Relaxed structures from a DFT study of W on Si's site in Si (Fd-3m)

They can include metastable forms and reference structures, such as a clean host or a free molecule. Learned potentials proposed many of the starting structures, and made any amorphous part.

A periodic cell (Si215W, charge -1, net moment 1 μB), relaxed in HSE06:
216
Lattice="16.3327 0 0 0 0 16.3327 0 -16.3327 0" pbc="T T T"
Si 0.678 -15.655 0.679
Si 6.126 -15.652 0.68
Si 11.568 -15.651 0.683
Si 3.401 -12.931 0.678
Si 8.848 -12.931 0.68
Si 14.291 -12.92 0.691
Si 0.681 -10.207 0.68
Si 6.125 -10.208 0.68
Si 11.569 -10.209 0.68
Si 3.402 -7.485 0.68
Si 8.849 -7.484 0.678
Si 14.292 -7.496 0.691
Si 0.682 -4.765 0.683
Si 6.124 -4.764 0.68
Si 11.572 -4.76 0.679
Si 3.413 -2.042 0.691
Si 8.837 -2.041 0.691
Si 14.291 -2.041 0.68
Si 4.764 -14.291 2.04
Si 10.207 -14.29 2.043
Si 15.653 -14.29 2.041
Si 2.042 -11.569 2.04
Si 7.486 -11.569 2.041
Si 12.929 -11.564 2.047
Si 15.653 -8.851 2.047
Si 4.764 -8.846 2.041
Si 10.208 -8.847 2.04
Si 2.042 -6.125 2.043
Si 7.486 -6.125 2.04
Si 12.929 -6.126 2.041
Si 4.769 -3.403 2.047
Si 10.207 -3.404 2.041
Si 15.652 -3.402 2.042
Si 2.043 -0.679 2.041
Si 7.481 -0.68 2.047
Si 12.93 -0.681 2.042
Si 3.404 -15.651 3.401
Si 8.846 -15.651 3.404
Si 14.291 -15.651 3.403
Si 0.681 -12.929 3.401
Si 6.125 -12.93 3.403
Si 11.569 -12.929 3.404
Si 3.402 -10.208 3.403
Si 8.847 -10.208 3.403
Si 14.291 -10.208 3.403
Si 0.681 -7.487 3.404
Si 6.125 -7.485 3.403
Si 11.569 -7.487 3.401
Si 3.404 -4.764 3.404
Si 8.846 -4.764 3.401
Si 14.291 -4.765 3.403
Si 0.682 -2.041 3.403
Si 6.125 -2.041 3.403
Si 11.568 -2.041 3.403
Si 2.042 -14.29 4.762
Si 7.486 -14.291 4.765
Si 12.929 -14.29 4.764
Si 4.764 -11.569 4.764
Si 10.208 -11.569 4.765
Si 15.653 -11.564 4.758
Si 12.929 -8.851 4.758
Si 2.042 -8.847 4.765
Si 7.486 -8.846 4.764
Si 4.764 -6.125 4.765
Si 10.207 -6.125 4.762
Si 15.653 -6.126 4.764
Si 2.043 -3.404 4.764
Si 7.481 -3.403 4.758
Si 12.93 -3.402 4.763
Si 4.769 -0.68 4.758
Si 10.207 -0.679 4.764
Si 15.652 -0.68 4.763
Si 0.682 -15.651 6.122
Si 6.124 -15.652 6.125
Si 11.572 -15.655 6.126
Si 3.402 -12.93 6.125
Si 8.849 -12.931 6.127
Si 14.292 -12.92 6.114
Si 0.681 -10.209 6.125
Si 6.125 -10.208 6.125
Si 11.569 -10.206 6.125
Si 3.401 -7.484 6.127
Si 8.848 -7.485 6.125
Si 14.291 -7.496 6.114
Si 0.678 -4.76 6.126
Si 6.126 -4.764 6.125
Si 11.568 -4.765 6.122
Si 3.413 -2.041 6.114
Si 8.837 -2.042 6.114
Si 14.291 -2.041 6.125
Si 4.762 -14.292 7.488
Si 10.21 -14.293 7.487
Si 15.648 -14.279 7.468
Si 2.041 -11.571 7.488
Si 7.487 -11.569 7.486
Si 12.93 -11.568 7.484
Si 4.763 -8.846 7.486
Si 10.209 -8.845 7.488
Si 15.653 -8.848 7.484
Si 2.039 -6.122 7.487
Si 7.488 -6.123 7.487
Si 12.934 -6.137 7.468
Si 4.765 -3.403 7.484
Si 10.196 -3.399 7.468
Si 15.651 -3.401 7.486
Si 2.054 -0.684 7.468
Si 7.485 -0.68 7.484
Si 12.931 -0.681 7.486
Si 3.399 -15.654 8.847
Si 8.849 -15.657 8.848
Si 14.301 -15.641 8.827
Si 0.679 -12.934 8.847
Si 6.125 -12.931 8.847
Si 11.574 -12.932 8.848
Si 3.402 -10.208 8.847
Si 8.848 -10.208 8.847
Si 14.291 -10.208 8.847
Si 0.676 -7.484 8.848
Si 6.125 -7.485 8.847
Si 11.571 -7.482 8.847
Si 3.401 -4.759 8.848
Si 8.851 -4.762 8.847
Si 14.281 -4.774 8.827
Si 11.558 -2.051 8.828
Si 0.692 -2.032 8.827
Si 6.125 -2.041 8.847
Si 2.049 -14.284 10.214
Si 7.487 -14.292 10.207
Si 12.936 -14.296 10.202
Si 4.767 -11.566 10.208
Si 10.209 -11.569 10.207
Si 15.651 -11.571 10.209
Si 2.041 -8.846 10.207
Si 7.483 -8.85 10.208
Si 12.931 -8.844 10.209
Si 4.763 -6.123 10.207
Si 10.201 -6.131 10.214
Si 15.646 -6.12 10.202
Si 2.037 -3.397 10.202
Si 7.489 -3.402 10.209
Si 12.893 -3.439 10.187
Si 4.761 -0.681 10.209
Si 10.213 -0.686 10.202
Si 15.689 -0.644 10.188
Si 6.125 -15.653 11.569
Si 0.693 -15.64 11.58
Si 11.557 -15.639 11.558
Si 3.409 -12.924 11.569
Si 8.841 -12.924 11.569
Si 14.291 -12.936 11.569
Si 0.68 -10.208 11.569
Si 6.125 -10.208 11.569
Si 11.57 -10.208 11.569
Si 3.409 -7.492 11.569
Si 8.841 -7.492 11.569
Si 14.291 -7.48 11.569
Si 0.693 -4.776 11.558
Si 6.125 -4.763 11.569
Si 11.557 -4.776 11.58
Si 3.397 -2.041 11.569
Si 8.853 -2.041 11.569
W 14.291 -2.041 11.569
Si 4.763 -14.292 12.931
Si 10.201 -14.284 12.923
Si 15.646 -14.296 12.936
Si 2.041 -11.569 12.931
Si 7.483 -11.566 12.93
Si 12.931 -11.571 12.929
Si 4.767 -8.85 12.93
Si 10.209 -8.846 12.931
Si 15.651 -8.844 12.929
Si 2.049 -6.131 12.923
Si 7.487 -6.123 12.931
Si 12.936 -6.12 12.936
Si 4.761 -3.402 12.929
Si 10.213 -3.397 12.936
Si 2.037 -0.686 12.936
Si 7.489 -0.681 12.929
Si 15.689 -3.439 12.95
Si 12.893 -0.644 12.95
Si 3.401 -15.657 14.29
Si 8.851 -15.654 14.291
Si 14.281 -15.641 14.31
Si 0.676 -12.932 14.29
Si 6.125 -12.931 14.291
Si 11.571 -12.934 14.291
Si 3.402 -10.208 14.291
Si 8.848 -10.208 14.291
Si 14.291 -10.208 14.29
Si 0.679 -7.482 14.291
Si 6.125 -7.485 14.291
Si 11.574 -7.484 14.29
Si 3.399 -4.762 14.291
Si 8.849 -4.759 14.29
Si 14.301 -4.774 14.31
Si 0.692 -2.051 14.31
Si 6.125 -2.041 14.29
Si 11.558 -2.032 14.31
Si 2.039 -14.293 15.65
Si 7.488 -14.292 15.65
Si 12.934 -14.279 15.67
Si 4.763 -11.569 15.651
Si 10.209 -11.571 15.65
Si 15.653 -11.568 15.653
Si 2.041 -8.845 15.65
Si 7.487 -8.846 15.651
Si 12.93 -8.848 15.653
Si 4.762 -6.123 15.65
Si 10.21 -6.122 15.65
Si 15.648 -6.137 15.67
Si 2.054 -3.399 15.67
Si 7.485 -3.403 15.653
Si 12.931 -3.402 15.652
Si 4.765 -0.68 15.653
Si 10.196 -0.684 15.67
Si 15.651 -0.681 15.652

A periodic cell (Si215W, net moment 2 μB), relaxed in HSE06:
216
Lattice="16.3327 0 0 0 0 16.3327 0 -16.3327 0" pbc="T T T"
Si 0.681 -15.652 0.682
Si 6.128 -15.651 0.684
Si 11.568 -15.651 0.682
Si 3.403 -12.929 0.681
Si 8.847 -12.929 0.68
Si 14.29 -12.929 0.682
Si 0.682 -10.204 0.684
Si 6.125 -10.208 0.681
Si 11.568 -10.208 0.68
Si 3.403 -7.486 0.68
Si 8.847 -7.486 0.681
Si 14.29 -7.489 0.684
Si 0.681 -4.765 0.682
Si 6.125 -4.764 0.68
Si 11.568 -4.764 0.681
Si 3.404 -2.042 0.682
Si 8.843 -2.043 0.684
Si 14.291 -2.042 0.681
Si 4.764 -14.29 2.041
Si 10.207 -14.29 2.042
Si 15.652 -14.29 2.042
Si 2.043 -11.568 2.041
Si 7.486 -11.569 2.042
Si 12.929 -11.568 2.042
Si 4.764 -8.847 2.042
Si 10.208 -8.847 2.042
Si 15.652 -8.847 2.042
Si 2.043 -6.126 2.042
Si 7.486 -6.125 2.042
Si 12.929 -6.126 2.041
Si 4.764 -3.404 2.042
Si 10.207 -3.404 2.041
Si 15.652 -3.404 2.042
Si 2.043 -0.681 2.042
Si 7.486 -0.681 2.042
Si 12.929 -0.681 2.042
Si 3.404 -15.651 3.401
Si 8.843 -15.651 3.399
Si 14.291 -15.652 3.402
Si 0.681 -12.929 3.401
Si 6.125 -12.929 3.403
Si 11.568 -12.929 3.403
Si 3.403 -10.208 3.403
Si 8.847 -10.208 3.403
Si 14.29 -10.204 3.399
Si 0.682 -7.489 3.399
Si 6.125 -7.486 3.403
Si 11.568 -7.486 3.403
Si 3.403 -4.764 3.403
Si 8.847 -4.764 3.403
Si 14.29 -4.765 3.401
Si 0.681 -2.042 3.402
Si 6.128 -2.043 3.399
Si 11.568 -2.042 3.401
Si 2.042 -14.291 4.762
Si 7.486 -14.29 4.763
Si 12.93 -14.291 4.762
Si 4.763 -11.569 4.764
Si 10.208 -11.569 4.764
Si 15.654 -11.561 4.755
Si 2.043 -8.847 4.763
Si 7.486 -8.847 4.763
Si 12.929 -8.847 4.763
Si 4.764 -6.125 4.764
Si 10.208 -6.124 4.764
Si 15.651 -6.133 4.755
Si 2.042 -3.403 4.762
Si 7.486 -3.404 4.763
Si 12.929 -3.403 4.762
Si 4.772 -0.679 4.755
Si 10.2 -0.682 4.755
Si 15.652 -0.681 4.762
Si 0.681 -15.652 6.12
Si 6.126 -15.651 6.123
Si 11.556 -15.652 6.112
Si 3.402 -12.931 6.125
Si 8.847 -12.929 6.124
Si 14.291 -12.917 6.112
Si 0.681 -10.206 6.123
Si 6.125 -10.208 6.124
Si 11.568 -10.208 6.124
Si 3.403 -7.486 6.124
Si 8.847 -7.486 6.124
Si 14.29 -7.487 6.123
Si 0.681 -4.777 6.112
Si 6.125 -4.764 6.124
Si 11.569 -4.763 6.125
Si 3.416 -2.042 6.112
Si 8.845 -2.042 6.123
Si 14.291 -2.042 6.12
Si 4.766 -14.291 7.485
Si 10.207 -14.291 7.486
Si 15.659 -14.272 7.466
Si 2.042 -11.567 7.485
Si 7.486 -11.568 7.485
Si 12.93 -11.568 7.486
Si 4.764 -8.847 7.485
Si 10.207 -8.847 7.485
Si 15.652 -8.847 7.485
Si 2.042 -6.126 7.486
Si 7.486 -6.126 7.485
Si 12.929 -6.127 7.485
Si 4.765 -3.403 7.486
Si 10.206 -3.403 7.485
Si 15.645 -3.422 7.466
Si 2.061 -0.673 7.466
Si 7.486 -0.681 7.485
Si 12.91 -0.688 7.466
Si 3.407 -15.652 8.847
Si 8.846 -15.652 8.847
Si 14.239 -15.601 8.795
Si 0.681 -12.925 8.847
Si 6.126 -12.929 8.846
Si 11.556 -12.917 8.847
Si 3.404 -10.206 8.846
Si 8.843 -10.204 8.846
Si 14.291 -10.207 8.847
Si 0.681 -7.487 8.847
Si 6.128 -7.489 8.846
Si 11.568 -7.487 8.846
Si 3.416 -4.777 8.847
Si 8.845 -4.765 8.846
Si 14.291 -4.769 8.846
Si 0.732 -2.093 8.795
Si 6.126 -2.042 8.847
Si 11.564 -2.042 8.846
Si 2.061 -14.272 10.201
Si 7.486 -14.29 10.208
Si 12.91 -14.271 10.215
Si 4.772 -11.561 10.206
Si 10.2 -11.561 10.21
Si 15.652 -11.567 10.208
Si 2.043 -8.847 10.208
Si 7.486 -8.847 10.208
Si 12.929 -8.847 10.208
Si 4.772 -6.133 10.21
Si 10.2 -6.133 10.206
Si 15.652 -6.127 10.208
Si 2.061 -3.422 10.215
Si 7.486 -3.404 10.208
Si 12.911 -3.422 10.201
Si 4.766 -0.681 10.208
Si 10.206 -0.681 10.208
W 15.652 -0.68 10.208
Si 6.126 -15.652 11.569
Si 11.564 -15.652 11.569
Si 0.732 -15.601 11.621
Si 3.416 -12.917 11.569
Si 8.845 -12.929 11.57
Si 14.291 -12.925 11.569
Si 0.681 -10.207 11.569
Si 6.128 -10.204 11.57
Si 11.568 -10.206 11.57
Si 3.404 -7.487 11.57
Si 8.843 -7.489 11.57
Si 14.291 -7.487 11.569
Si 0.681 -4.769 11.569
Si 6.126 -4.765 11.57
Si 11.556 -4.777 11.569
Si 14.24 -2.093 11.62
Si 3.408 -2.042 11.569
Si 8.846 -2.042 11.569
Si 4.765 -14.291 12.93
Si 10.206 -14.29 12.931
Si 15.645 -14.271 12.95
Si 2.042 -11.568 12.93
Si 7.486 -11.568 12.931
Si 12.929 -11.567 12.931
Si 4.764 -8.847 12.931
Si 10.207 -8.847 12.931
Si 15.652 -8.847 12.931
Si 2.042 -6.127 12.931
Si 7.486 -6.126 12.931
Si 12.93 -6.126 12.93
Si 4.766 -3.403 12.931
Si 10.207 -3.403 12.93
Si 15.659 -3.422 12.95
Si 2.061 -0.688 12.95
Si 7.486 -0.681 12.931
Si 12.911 -0.673 12.95
Si 3.416 -15.652 14.304
Si 8.845 -15.651 14.293
Si 14.291 -15.652 14.296
Si 0.681 -12.917 14.304
Si 6.125 -12.929 14.292
Si 11.569 -12.931 14.291
Si 3.403 -10.208 14.292
Si 8.847 -10.208 14.292
Si 14.29 -10.206 14.293
Si 0.681 -7.487 14.293
Si 6.125 -7.486 14.292
Si 11.568 -7.486 14.292
Si 3.402 -4.763 14.291
Si 8.847 -4.764 14.292
Si 14.291 -4.777 14.304
Si 0.681 -2.042 14.296
Si 6.126 -2.042 14.293
Si 11.556 -2.042 14.304
Si 2.042 -14.291 15.653
Si 7.486 -14.29 15.653
Si 12.929 -14.29 15.654
Si 4.764 -11.569 15.652
Si 10.208 -11.569 15.652
Si 15.651 -11.561 15.66
Si 2.043 -8.847 15.653
Si 7.486 -8.847 15.652
Si 12.929 -8.847 15.653
Si 4.763 -6.124 15.652
Si 10.208 -6.125 15.652
Si 15.654 -6.133 15.66
Si 2.042 -3.403 15.654
Si 7.486 -3.404 15.653
Si 12.93 -3.403 15.653
Si 4.772 -0.682 15.66
Si 10.2 -0.679 15.66
Si 15.652 -0.68 15.654

A periodic cell (Si215W, charge -1, net moment 1 μB), relaxed in HSE06:
216
Lattice="16.3327 0 0 0 0 16.3327 0 -16.3327 0" pbc="T T T"
Si 0.681 -15.652 0.68
Si 6.13 -15.651 0.686
Si 11.568 -15.651 0.68
Si 3.404 -12.929 0.682
Si 8.847 -12.93 0.679
Si 14.29 -12.929 0.68
Si 0.681 -10.203 0.686
Si 6.125 -10.208 0.68
Si 11.569 -10.208 0.679
Si 3.403 -7.486 0.679
Si 8.847 -7.485 0.68
Si 14.291 -7.49 0.686
Si 0.682 -4.765 0.68
Si 6.125 -4.764 0.679
Si 11.569 -4.764 0.682
Si 3.404 -2.043 0.68
Si 8.842 -2.042 0.686
Si 14.291 -2.041 0.68
Si 4.765 -14.29 2.042
Si 10.207 -14.29 2.04
Si 15.652 -14.29 2.041
Si 2.042 -11.568 2.043
Si 7.486 -11.569 2.041
Si 12.93 -11.568 2.04
Si 4.764 -8.847 2.041
Si 10.209 -8.847 2.041
Si 15.652 -8.847 2.041
Si 2.042 -6.126 2.04
Si 7.486 -6.124 2.041
Si 12.93 -6.126 2.043
Si 4.765 -3.403 2.04
Si 10.207 -3.403 2.042
Si 15.652 -3.404 2.041
Si 2.043 -0.68 2.041
Si 7.486 -0.68 2.041
Si 12.929 -0.68 2.041
Si 3.404 -15.651 3.402
Si 8.842 -15.651 3.397
Si 14.291 -15.652 3.402
Si 0.682 -12.929 3.402
Si 6.125 -12.93 3.404
Si 11.569 -12.929 3.401
Si 3.403 -10.208 3.404
Si 8.847 -10.208 3.403
Si 14.291 -10.203 3.397
Si 0.681 -7.49 3.397
Si 6.125 -7.485 3.403
Si 11.569 -7.486 3.404
Si 3.404 -4.764 3.401
Si 8.847 -4.764 3.404
Si 14.29 -4.765 3.402
Si 0.681 -2.041 3.402
Si 6.13 -2.042 3.397
Si 11.568 -2.043 3.402
Si 2.039 -14.294 4.765
Si 7.487 -14.291 4.764
Si 12.929 -14.29 4.76
Si 4.762 -11.57 4.766
Si 10.209 -11.57 4.764
Si 15.652 -11.559 4.753
Si 2.042 -8.845 4.764
Si 7.486 -8.847 4.764
Si 12.93 -8.848 4.764
Si 4.763 -6.124 4.764
Si 10.21 -6.123 4.766
Si 15.653 -6.135 4.753
Si 2.043 -3.404 4.761
Si 7.485 -3.403 4.764
Si 12.933 -3.399 4.765
Si 4.774 -0.681 4.753
Si 10.198 -0.68 4.753
Si 15.652 -0.68 4.764
Si 0.68 -15.653 6.125
Si 6.126 -15.652 6.123
Si 11.557 -15.656 6.107
Si 3.401 -12.932 6.126
Si 8.849 -12.931 6.126
Si 14.295 -12.918 6.107
Si 0.681 -10.207 6.123
Si 6.124 -10.208 6.125
Si 11.57 -10.21 6.126
Si 3.402 -7.484 6.126
Si 8.848 -7.485 6.125
Si 14.291 -7.487 6.123
Si 0.677 -4.776 6.107
Si 6.123 -4.762 6.126
Si 11.572 -4.761 6.126
Si 3.415 -2.038 6.107
Si 8.846 -2.042 6.123
Si 14.292 -2.04 6.125
Si 4.762 -14.296 7.487
Si 10.212 -14.293 7.485
Si 15.643 -14.28 7.466
Si 2.037 -11.571 7.487
Si 7.486 -11.57 7.486
Si 12.932 -11.573 7.485
Si 4.763 -8.847 7.486
Si 10.209 -8.847 7.486
Si 15.652 -8.847 7.486
Si 2.04 -6.121 7.486
Si 7.486 -6.124 7.486
Si 12.935 -6.123 7.487
Si 4.76 -3.401 7.485
Si 10.21 -3.398 7.487
Si 15.662 -3.413 7.466
Si 2.053 -0.691 7.466
Si 7.486 -0.68 7.486
Si 12.919 -0.67 7.466
Si 3.398 -15.658 8.841
Si 8.85 -15.653 8.848
Si 14.255 -15.615 8.826
Si 0.675 -12.935 8.841
Si 6.124 -12.931 8.845
Si 3.402 -10.208 8.845
Si 8.844 -10.205 8.847
Si 14.292 -10.21 8.848
Si 0.68 -7.483 8.848
Si 6.128 -7.488 8.847
Si 11.57 -7.485 8.845
Si 8.848 -4.762 8.845
Si 14.297 -4.759 8.841
Si 0.717 -2.079 8.826
Si 6.122 -2.041 8.848
Si 11.574 -2.035 8.841
Si 11.562 -12.923 8.853
Si 3.41 -4.77 8.853
Si 2.054 -14.279 10.197
Si 7.486 -14.292 10.208
Si 12.918 -14.279 10.219
Si 4.77 -11.563 10.207
Si 10.202 -11.563 10.208
Si 15.652 -11.575 10.208
Si 2.041 -8.847 10.208
Si 7.486 -8.847 10.208
Si 12.931 -8.847 10.208
Si 4.77 -6.131 10.208
Si 10.202 -6.131 10.207
Si 15.652 -6.119 10.208
Si 2.054 -3.415 10.219
Si 7.486 -3.402 10.208
Si 12.918 -3.415 10.197
Si 4.758 -0.68 10.208
Si 10.214 -0.68 10.208
W 15.652 -0.68 10.208
Si 6.122 -15.653 11.568
Si 11.574 -15.658 11.575
Si 0.717 -15.615 11.589
Si 3.41 -12.923 11.562
Si 8.848 -12.931 11.57
Si 14.297 -12.935 11.575
Si 0.68 -10.21 11.568
Si 6.128 -10.205 11.569
Si 11.57 -10.208 11.57
Si 3.402 -7.485 11.57
Si 8.844 -7.488 11.569
Si 14.292 -7.483 11.568
Si 0.675 -4.759 11.575
Si 6.124 -4.762 11.57
Si 11.562 -4.77 11.562
Si 14.255 -2.079 11.589
Si 3.398 -2.035 11.575
Si 8.85 -2.041 11.568
Si 4.76 -14.293 12.93
Si 10.21 -14.296 12.929
Si 15.662 -14.28 12.949
Si 2.04 -11.573 12.93
Si 7.486 -11.57 12.93
Si 12.935 -11.571 12.929
Si 4.763 -8.847 12.93
Si 10.209 -8.847 12.93
Si 15.652 -8.847 12.929
Si 2.037 -6.123 12.929
Si 7.486 -6.124 12.93
Si 12.932 -6.121 12.93
Si 4.762 -3.398 12.929
Si 10.212 -3.401 12.93
Si 15.643 -3.413 12.949
Si 2.053 -0.67 12.949
Si 7.486 -0.68 12.929
Si 12.919 -0.691 12.949
Si 3.415 -15.656 14.309
Si 8.846 -15.652 14.292
Si 14.292 -15.653 14.291
Si 0.677 -12.918 14.309
Si 6.123 -12.931 14.289
Si 11.572 -12.932 14.289
Si 3.402 -10.21 14.289
Si 8.848 -10.208 14.29
Si 14.291 -10.207 14.292
Si 0.681 -7.487 14.292
Si 6.124 -7.485 14.29
Si 11.57 -7.484 14.289
Si 3.401 -4.761 14.289
Si 8.849 -4.762 14.289
Si 14.295 -4.776 14.309
Si 0.68 -2.04 14.291
Si 6.126 -2.042 14.292
Si 11.557 -2.038 14.309
Si 10.21 -11.57 15.65
Si 4.762 -6.123 15.65
Si 2.043 -14.29 15.655
Si 7.485 -14.291 15.652
Si 12.933 -14.294 15.65
Si 4.763 -11.57 15.651
Si 15.653 -11.559 15.662
Si 2.042 -8.848 15.651
Si 7.486 -8.847 15.651
Si 12.93 -8.845 15.651
Si 10.209 -6.124 15.651
Si 15.652 -6.135 15.662
Si 2.039 -3.399 15.65
Si 7.487 -3.403 15.652
Si 12.929 -3.404 15.655
Si 4.774 -0.68 15.663
Si 10.198 -0.681 15.663
Si 15.652 -0.68 15.652
